Relaxed crystal structures

CuGa2AsS2 (I-4m2), relaxed in r2SCAN+rVV10:
{"group": "I-4m2", "cell": {"a": 3.828, "c": 16.165}, "sites": [["Cu", "2a", 0, 0, 0], ["Ga", "4e", 0, 0, 0.3395], ["As", "2c", 0, 0.5, 0.25], ["S", "4f", 0, 0.5, 0.5779]]}

As16S17 (P1), relaxed in r2SCAN+rVV10:
{"group": "P1", "cell": {"a": 9.995, "b": 8.796, "c": 9.978, "alpha": 91.65, "beta": 100.83, "gamma": 89.24}, "sites": [["As", "1a", 0.9794, 0.882, 0.1906], ["As", "1a", 0.0166, 0.9344, 0.8158], ["As", "1a", 0.1546, 0.2093, 0.0849], ["As", "1a", 0.8948, 0.2397, 1.0194], ["S", "1a", -0.0132, 0.7752, -0.0171], ["S", "1a", 0.1645, 0.0285, 0.2384], ["S", "1a", 0.861, 0.1218, 0.8156], ["S", "1a", 0.1976, 0.0831, 0.8997], ["S", "1a", 0.8247, 0.0726, 0.1553], ["As", "1a", 0.5195, 0.4676, 0.191], ["As", "1a", 0.4718, 0.4763, 0.8354], ["As", "1a", 0.6706, 0.6725, 0.1074], ["As", "1a", 0.3357, 0.6936, 0.9366], ["S", "1a", 0.6792, 0.5749, 0.8995], ["S", "1a", 0.3178, 0.5857, 0.1329], ["S", "1a", 0.4941, 0.312, 0.0067], ["S", "1a", 0.5092, 0.8439, 0.0315], ["As", "1a", 0.0419, 0.5338, 0.6884], ["As", "1a", 1.0031, 0.5085, 0.3371], ["As", "1a", 0.1819, 0.3067, 0.6086], ["As", "1a", 0.8461, 0.3173, 0.4305], ["S", "1a", 0.2062, 0.3999, 0.4073], ["S", "1a", 0.8318, 0.4437, 0.6248], ["S", "1a", 0.0086, 0.1538, 0.5232], ["S", "1a", 0.027, 0.6828, 0.5077], ["As", "1a", 0.5317, 1.022, 0.7154], ["As", "1a", 0.5054, 1.0228, 0.3609], ["As", "1a", 0.6882, 0.8165, 0.6296], ["As", "1a", 0.3602, 0.8066, 0.4364], ["S", "1a", 0.712, 0.9201, 0.4321], ["S", "1a", 0.3295, 0.9113, 0.6365], ["S", "1a", 0.5291, 0.6503, 0.529], ["S", "1a", 0.5158, 0.1824, 0.5418]]}
